Relaxed surfaces of Mo2AlGe2Ga (C2)

Miller indices refer to the conventional cell with roughly a = 4.8 Å, b = 8.4 Å, c = 5.0 Å, beta = 118.8°. A slab's termination, or an adsorbate's site, needn't be the most stable one. Unless it was free, the lattice is the bulk crystal's, which may come from another functional.

A (130) slab (8 Al, 8 Ga, 16 Ge and 16 Mo atoms), relaxed in RPBE with the first 24 atoms held:
48
Lattice="-3.5498 7.749 0 -10.1753 0 0 0 0 22.3085" pbc="T T F"
Ga -7.227 2.223 5.972
Ga -2.14 2.223 5.972
Ge -8.65 4.739 6.042
Ge -3.563 4.739 6.042
Mo -9.708 7.321 6.32
Mo -4.621 7.321 6.32
Ge -8.703 0.038 6.389
Ge -3.616 0.038 6.389
Al -11.14 5.106 6.559
Al -6.053 5.106 6.559
Mo -9.823 2.511 6.778
Mo -4.736 2.511 6.778
Ge -6.094 1.126 8.448
Ge -1.006 1.126 8.448
Mo -7.277 3.686 8.413
Mo -2.189 3.686 8.413
Ga -8.46 6.271 8.415
Ga -3.373 6.271 8.415
Al -8.637 1.483 8.989
Al -3.55 1.483 8.989
Ge -9.821 4.088 9.023
Ge -4.733 4.088 9.023
Mo -11.004 6.67 9.021
Mo -5.916 6.67 9.021
Ga -11.145 2.664 10.857
Ga -6.057 2.663 10.857
Ge -12.361 5.289 10.894
Ge -7.273 5.287 10.894
Mo -10.079 0.08 11.016
Mo -4.991 0.08 11.016
Ge -7.55 0.493 11.338
Ge -2.463 0.495 11.338
Al -9.825 5.529 11.275
Al -4.738 5.53 11.273
Mo -8.591 3.073 11.36
Mo -3.504 3.074 11.36
Mo -11.112 4.249 13.112
Mo -6.022 4.248 13.11
Mo -9.551 7.265 13.3
Mo -4.464 7.267 13.298
Ge -9.91 1.862 13.396
Ge -4.821 1.861 13.398
Ga -12.078 6.812 13.527
Ga -6.99 6.814 13.522
Al -7.353 1.964 13.644
Al -2.267 1.968 13.648
Ge -8.6 4.636 13.781
Ge -3.515 4.637 13.776
